Relaxed point defects in HfZr3Sn4O12 (Pc)

Each is one defect in a periodic cell, named by the atoms that it adds and removes. Nearby atoms may have rearranged, and its site needn't be the most stable one. Unless it was free, the lattice is the bulk crystal's, which may come from another functional.

N in place of one O atom (Hf8NO95Sn32Zr24, atomic moments summing to 0.7 μB), relaxed in r2SCAN+rVV10:
160
Lattice="-0.5474 0 10.5927 -0.2737 -10.4525 5.2963 21.5088 0 -0.0213" pbc="T T T"
O 11.452 -0.579 0.439
O 5.563 -0.55 0.605
Zr 20.124 -1.513 1.074
O 0.38 -0.447 1.151
O 2.205 -2.648 1.656
O 10.089 -2.041 2.189
O 18.642 -2.582 2.308
Sn 12.054 -1.266 2.342
O 4.525 -2.089 2.441
Sn 6.35 -1.128 2.479
Sn 14.989 -3.762 2.615
O 16.804 -4.724 2.755
Sn 9.36 -3.84 2.944
O 21.074 -2.149 2.897
Hf 1.305 -1.096 2.971
O 11.339 -4.578 3.163
Zr 3.542 -3.715 3.172
O 5.425 -4.674 3.251
O 15.833 -2.071 3.492
Zr 17.718 -6.336 3.618
Zr 17.716 -1.108 3.616
Zr 19.988 -3.717 3.72
O 0.244 -4.782 3.799
O 2.064 -7.806 4.305
O 2.063 -2.579 4.302
O 2.607 -5.286 4.477
O 2.602 -0.059 4.478
O 9.937 -8.45 4.814
O 9.919 -3.167 4.866
Sn 11.897 -9.213 5.017
O 18.508 -7.873 4.958
O 19.068 -5.253 4.962
O 18.506 -2.646 4.957
O 19.064 -0.027 4.962
Sn 6.216 -9.304 5.119
O 4.382 -8.362 5.085
Sn 6.212 -4.083 5.125
Sn 11.881 -3.948 5.094
O 4.376 -3.141 5.089
Sn 14.849 -6.689 5.261
Sn 14.849 -1.472 5.259
O 16.666 -5.73 5.402
O 16.658 -0.499 5.399
O 20.939 -8.306 5.546
Sn 9.216 -6.634 5.528
O 20.938 -3.08 5.545
Hf 1.17 -9.359 5.621
Hf 1.17 -4.132 5.619
Sn 9.215 -1.361 5.619
Zr 3.404 -6.74 5.821
O 11.168 -5.792 5.757
Zr 3.399 -1.515 5.82
O 11.225 -0.655 5.779
O 5.291 -5.784 5.905
O 5.279 -0.559 5.897
O 15.695 -8.385 6.133
O 15.698 -3.156 6.14
Zr 17.578 -9.347 6.264
Zr 17.579 -4.121 6.266
Zr 19.853 -6.739 6.369
O 0.108 -5.672 6.447
Zr 19.853 -1.514 6.37
O 0.106 -0.447 6.448
O 1.927 -7.875 6.952
O 1.925 -2.65 6.953
O 2.468 -10.395 7.126
O 2.469 -5.169 7.125
O 9.82 -7.304 7.428
O 9.814 -2.055 7.519
O 18.927 -10.427 7.611
O 18.369 -7.808 7.605
O 18.932 -5.202 7.61
O 18.37 -2.582 7.605
O 4.24 -7.315 7.74
Sn 11.756 -6.475 7.667
O 4.239 -2.089 7.738
Sn 11.78 -1.269 7.719
Sn 6.075 -6.376 7.779
Sn 6.073 -1.147 7.768
Sn 14.71 -8.987 7.897
Sn 14.714 -3.764 7.911
O 16.521 -9.954 8.047
O 16.529 -4.726 8.048
O 20.801 -7.375 8.194
Sn 9.058 -3.859 8.248
O 20.801 -2.15 8.195
Sn 9.11 -9.027 8.33
Hf 1.032 -6.32 8.268
Hf 1.033 -1.097 8.269
O 11.041 -9.937 8.417
O 11.005 -4.69 8.442
O 5.142 -9.891 8.548
Zr 3.259 -8.94 8.469
O 5.152 -4.672 8.547
Zr 3.265 -3.716 8.469
O 15.563 -7.303 8.775
O 15.562 -2.073 8.787
Zr 17.444 -6.334 8.911
Zr 17.443 -1.109 8.913
Zr 19.714 -8.942 9.017
Zr 19.714 -3.716 9.018
O -0.032 -10.009 9.096
O -0.032 -4.783 9.098
O 1.783 -7.803 9.601
O 1.789 -2.579 9.601
O 2.33 -5.283 9.774
O 2.334 -0.059 9.775
O 9.671 -3.163 10.139
N 9.708 -8.387 10.238
Sn 11.593 -9.282 10.336
O 18.231 -7.871 10.255
O 18.784 -5.253 10.26
Sn 11.629 -3.963 10.324
O 18.232 -2.647 10.254
O 18.795 -0.027 10.259
Sn 5.93 -9.305 10.429
O 4.095 -8.364 10.386
Sn 5.941 -4.082 10.424
O 4.106 -3.135 10.382
Sn 14.571 -6.714 10.537
Sn 14.578 -1.466 10.556
O 16.37 -5.722 10.687
O 16.393 -0.503 10.697
O 20.662 -8.307 10.843
O 20.664 -3.08 10.843
Hf 0.894 -9.358 10.918
Sn 8.968 -6.568 10.934
Hf 0.896 -4.131 10.917
Sn 8.932 -1.359 10.877
Zr 3.126 -6.738 11.118
O 10.915 -5.718 11.143
Zr 3.131 -1.513 11.117
O 5.007 -5.778 11.196
O 15.434 -8.377 11.435
O 15.423 -3.152 11.44
Zr 17.308 -9.348 11.562
Zr 17.299 -4.122 11.561
Zr 19.579 -6.739 11.667
O -0.167 -5.673 11.744
O 1.65 -7.876 12.25
O 2.194 -10.395 12.422
O 2.193 -5.167 12.423
O 18.656 -10.429 12.907
O 18.097 -7.809 12.902
O 9.536 -7.151 12.911
O 18.656 -5.202 12.905
O 3.965 -7.315 13.032
Sn 11.512 -6.393 13.042
Sn 5.804 -6.376 13.064
Sn 14.442 -8.977 13.199
O 16.251 -9.95 13.347
Sn 8.851 -9.043 13.446
O 20.528 -7.375 13.491
Hf 0.759 -6.322 13.565
O 10.804 -9.867 13.674
O 4.878 -9.897 13.84
Zr 2.99 -8.941 13.763
O 15.286 -7.293 14.082
Zr 19.443 -8.943 14.314
O -0.302 -10.009 14.393

N in place of one O atom (Hf16NO191Sn64Zr48, charge -1), relaxed in r2SCAN+rVV10:
320
Lattice="0.5474 10.4525 -10.5927 0.5474 -10.4525 -10.5927 -21.5088 0 0.0213" pbc="T T T"
O -14.847 -0.555 -20.567
O -20.027 -0.451 -20.02
O -17.668 0.058 -19.338
O -10.329 -2.038 -18.954
O -1.202 0.026 -18.854
Sn -8.369 -1.212 -18.75
O -15.901 -2.084 -18.721
Sn -14.057 -1.138 -18.689
Sn -5.427 1.462 -18.559
O -3.601 0.51 -18.404
O 0.664 -2.146 -18.267
Hf -19.103 -1.095 -18.195
Sn -11.092 1.37 -18.133
O -9.089 0.578 -18.043
Zr -16.871 1.51 -17.991
O -14.997 0.552 -17.915
O -4.572 -2.066 -17.681
O -4.579 3.157 -17.681
Zr -2.695 -1.107 -17.548
O -20.165 0.448 -17.371
Zr -0.422 1.51 -17.446
O -18.35 -2.58 -16.862
O -18.351 2.648 -16.861
O -17.807 -0.062 -16.689
O -10.478 -3.177 -16.315
O -1.901 -2.649 -16.21
O -1.339 -0.028 -16.206
N -10.542 2.001 -16.212
O -1.902 2.577 -16.21
Sn -8.52 -3.973 -16.132
O -16.042 -3.146 -16.072
Sn -8.574 1.29 -16.094
O -16.043 2.081 -16.072
Sn -14.205 -4.079 -16.041
Sn -14.2 1.137 -16.035
Sn -5.56 -1.469 -15.904
Sn -5.571 3.748 -15.905
O -3.738 -0.512 -15.754
O -3.742 4.713 -15.754
O 0.527 -3.084 -15.618
Sn -11.172 -1.339 -15.579
O 0.527 2.143 -15.617
Sn -11.195 3.846 -15.593
Hf -19.24 -4.133 -15.548
Hf -19.24 1.095 -15.547
O -9.189 -0.628 -15.406
O -9.219 4.723 -15.353
O -15.128 -5.787 -15.273
Zr -17.012 -1.514 -15.344
O -15.133 -0.57 -15.267
Zr -17.007 3.713 -15.346
O -15.13 4.674 -15.272
O -4.706 -3.169 -15.032
O -4.704 2.066 -15.027
Zr -2.828 -4.12 -14.901
Zr -2.833 1.107 -14.899
Zr -0.558 -1.512 -14.799
Zr -0.559 3.714 -14.799
O -20.3 -5.678 -14.723
O -20.3 -0.452 -14.723
O -20.301 4.775 -14.723
O -18.488 -2.652 -14.212
O -18.485 2.576 -14.212
O -17.941 -5.169 -14.042
O -17.941 0.059 -14.041
O -17.942 5.285 -14.041
O -10.614 -7.272 -13.685
O -10.593 -2.041 -13.662
O -1.474 -5.201 -13.558
O -2.038 -2.58 -13.562
O -1.475 0.025 -13.557
O -2.037 2.647 -13.56
O -10.627 3.309 -13.581
O -1.477 5.252 -13.559
Sn -8.657 -6.467 -13.477
Sn -8.628 -1.236 -13.485
Sn -8.652 4.04 -13.46
O -16.175 -7.31 -13.426
Sn -14.341 -6.369 -13.398
O -16.178 -2.087 -13.422
Sn -14.338 -1.148 -13.394
O -16.173 3.141 -13.426
Sn -14.331 4.083 -13.404
Sn -5.692 -3.76 -13.26
Sn -5.7 1.468 -13.261
Sn -5.693 6.696 -13.26
O -3.872 -4.717 -13.106
O -3.875 0.509 -13.105
O -3.876 5.738 -13.107
O 0.391 -7.373 -12.97
O 0.391 -2.146 -12.969
Sn -11.308 1.429 -13.025
O 0.391 3.08 -12.97
Hf -19.377 -6.322 -12.897
Sn -11.327 -3.843 -12.938
Hf -19.377 -1.095 -12.898
Hf -19.377 4.13 -12.899
Sn -11.335 6.61 -12.919
O -9.36 0.59 -12.778
O -9.378 -4.666 -12.726
Zr -17.149 -3.715 -12.697
Zr -17.145 1.512 -12.699
O -9.36 5.86 -12.717
Zr -17.145 6.736 -12.698
O -15.263 -4.67 -12.622
O -15.261 0.557 -12.62
O -15.262 5.785 -12.625
O -4.848 -7.288 -12.387
O -4.846 -2.068 -12.382
O -4.847 3.164 -12.385
O -4.847 8.39 -12.384
Zr -2.965 -6.335 -12.252
Zr -2.967 -1.108 -12.253
Zr -2.969 4.118 -12.253
Zr -0.695 1.51 -12.151
Zr -0.696 6.735 -12.151
O -20.437 -4.778 -12.074
Zr -0.695 -3.716 -12.15
O -20.437 0.449 -12.075
O -20.437 5.675 -12.075
O -18.623 -7.805 -11.564
O -18.623 -2.579 -11.564
O -18.622 2.648 -11.565
O -18.62 7.874 -11.565
O -18.078 -5.287 -11.393
O -18.077 -0.061 -11.394
O -18.077 5.166 -11.394
O -10.754 -8.399 -11.046
O -10.755 -3.179 -11.022
O -10.757 2.028 -11.045
O -10.757 7.305 -11.005
O -2.175 -7.875 -10.914
O -1.613 -5.254 -10.909
O -2.175 -2.649 -10.913
O -1.613 -0.028 -10.91
Sn -8.8 1.25 -10.859
O -2.176 2.578 -10.914
O -1.614 5.198 -10.91
O -2.177 7.803 -10.914
Sn -8.801 -9.201 -10.816
O -16.312 -8.368 -10.776
Sn -8.804 -4.001 -10.807
O -16.311 -3.144 -10.776
O -16.312 2.084 -10.776
Sn -8.802 6.508 -10.798
O -16.309 7.31 -10.777
Sn -14.471 -9.303 -10.747
Sn -14.477 -4.087 -10.745
Sn -14.475 1.146 -10.747
Sn -14.473 6.366 -10.75
Sn -5.831 -6.695 -10.611
Sn -5.83 -1.47 -10.609
Sn -5.833 3.757 -10.614
Sn -5.832 8.985 -10.608
O -4.012 -5.737 -10.46
O -4.012 -0.513 -10.457
O -4.014 4.715 -10.458
O -4.012 9.94 -10.458
O 0.254 -8.309 -10.321
Sn -11.499 -6.613 -10.277
O 0.254 -3.083 -10.321
Sn -11.477 -1.367 -10.294
Hf -19.513 1.093 -10.252
O 0.254 2.143 -10.322
Sn -11.468 3.841 -10.326
Hf -19.513 6.321 -10.251
O 0.253 7.37 -10.322
Sn -11.476 9.116 -10.253
Hf -19.513 -9.359 -10.249
Hf -19.513 -4.133 -10.248
O -9.54 -5.8 -10.077
O -9.521 -0.56 -10.108
Zr -17.284 3.713 -10.05
O -9.521 4.674 -10.099
O -9.509 9.892 -10.086
Zr -17.282 -6.739 -10.047
O -15.401 -5.786 -9.971
Zr -17.284 -1.514 -10.05
O -15.401 -0.558 -9.975
O -15.4 4.665 -9.972
Zr -17.278 8.941 -10.047
O -4.981 -8.387 -9.741
O -4.985 -3.165 -9.736
O -4.983 2.064 -9.736
O -4.986 7.289 -9.736
Zr -3.106 -9.345 -9.603
Zr -3.105 -4.12 -9.603
Zr -3.103 1.106 -9.606
Zr -3.105 6.332 -9.604
Zr -0.832 -6.739 -9.5
Zr -0.832 -1.513 -9.502
Zr -0.831 3.714 -9.503
Zr -0.832 8.941 -9.502
O -20.574 -5.678 -9.426
O -20.574 -0.452 -9.427
O -20.574 4.775 -9.427
O -18.759 -7.876 -8.917
O -18.757 -2.65 -8.916
O -18.759 2.576 -8.917
O -18.759 7.803 -8.918
O -18.214 -5.167 -8.744
O -18.215 0.058 -8.746
O -18.214 5.286 -8.746
O -10.922 -7.274 -8.385
O -10.887 -2.04 -8.385
O -10.886 3.171 -8.403
O -2.314 -7.805 -8.265
O -1.753 -5.201 -8.261
O -2.313 -2.579 -8.265
O -1.75 0.026 -8.262
O -2.313 2.647 -8.266
O -1.75 5.252 -8.262
O -2.313 7.873 -8.266
Sn -8.931 -1.236 -8.199
Sn -8.935 3.991 -8.195
O -16.45 -7.31 -8.126
Sn -8.978 -6.489 -8.15
Sn -14.61 -6.373 -8.091
O -16.447 -2.083 -8.129
Sn -14.614 -1.141 -8.101
O -16.45 3.141 -8.128
Sn -14.615 4.082 -8.097
Sn -5.97 -3.758 -7.961
Sn -5.966 1.469 -7.964
Sn -5.969 6.696 -7.96
O -4.151 -4.715 -7.81
O -4.149 0.511 -7.811
O -4.149 5.736 -7.81
O 0.116 -7.372 -7.673
O 0.116 -2.147 -7.674
O 0.117 3.081 -7.674
Hf -19.65 -6.323 -7.602
Sn -11.624 -3.842 -7.619
Hf -19.651 -1.097 -7.602
Sn -11.612 1.377 -7.648
Hf -19.651 4.132 -7.603
Sn -11.617 6.616 -7.632
O -9.673 -4.652 -7.431
Zr -17.416 -3.717 -7.398
O -9.656 0.57 -7.449
Zr -17.424 1.512 -7.402
O -9.665 5.788 -7.441
Zr -17.42 6.74 -7.403
O -15.532 -4.666 -7.322
O -15.538 0.56 -7.327
O -15.536 5.784 -7.325
O -5.122 -2.062 -7.089
O -5.122 3.162 -7.087
Zr -3.249 -6.337 -6.954
Zr -3.24 -1.109 -6.956
Zr -3.24 4.119 -6.957
Zr -0.969 -3.718 -6.854
Zr -0.968 1.51 -6.854
Zr -0.969 6.737 -6.855
O -20.711 -4.778 -6.779
O -20.711 0.448 -6.778
O -20.712 5.675 -6.779
O -18.897 -2.579 -6.269
O -18.898 2.647 -6.269
O -18.352 -5.286 -6.098
O -18.351 -0.06 -6.098
O -18.352 5.165 -6.098
O -11.015 -3.135 -5.732
O -11.019 2.065 -5.744
O -1.889 -5.255 -5.614
O -2.45 -2.649 -5.619
O -1.886 -0.029 -5.614
O -2.449 2.577 -5.618
O -1.886 5.197 -5.615
Sn -9.056 -3.954 -5.534
O -16.587 -3.142 -5.479
Sn -14.752 1.143 -5.451
Sn -9.063 1.252 -5.544
O -16.586 2.083 -5.481
Sn -14.74 -4.079 -5.444
Sn -6.106 -1.466 -5.316
Sn -6.101 3.757 -5.311
O -4.286 -0.511 -5.163
O -4.283 4.712 -5.161
Hf -19.787 -4.134 -4.954
O -0.021 -3.084 -5.025
Sn -11.756 -1.351 -4.98
Hf -19.788 1.092 -4.953
O -0.02 2.142 -5.025
Sn -11.746 3.868 -4.996
Zr -17.558 -1.515 -4.754
O -9.797 -0.542 -4.79
Zr -17.56 3.713 -4.754
O -9.791 4.67 -4.789
O -15.674 -0.558 -4.678
O -5.259 -3.158 -4.441
O -5.258 2.061 -4.44
Zr -3.38 -4.123 -4.31
Zr -3.376 1.105 -4.308
Zr -1.106 -1.514 -4.205
Zr -1.105 3.714 -4.206
O -20.848 -0.453 -4.13
O -19.033 -2.65 -3.621
O -19.033 2.576 -3.62
O -18.489 0.059 -3.449
O -11.163 -2.03 -3.077
O -2.587 -2.579 -2.97
O -2.024 0.025 -2.966
O -2.586 2.647 -2.97
Sn -9.203 -1.232 -2.886
O -16.723 -2.083 -2.832
Sn -14.889 -1.144 -2.801
Sn -6.24 1.469 -2.664
O -4.422 0.511 -2.514
O -0.157 -2.146 -2.377
Sn -11.882 1.372 -2.353
Hf -19.923 -1.097 -2.305
O -9.924 0.576 -2.144
Zr -17.694 1.511 -2.104
O -15.812 0.559 -2.032
Zr -3.514 -1.109 -1.66
Zr -1.242 1.509 -1.556
O -20.984 0.449 -1.482
O -18.624 -0.06 -0.8
O -2.161 -0.028 -0.318
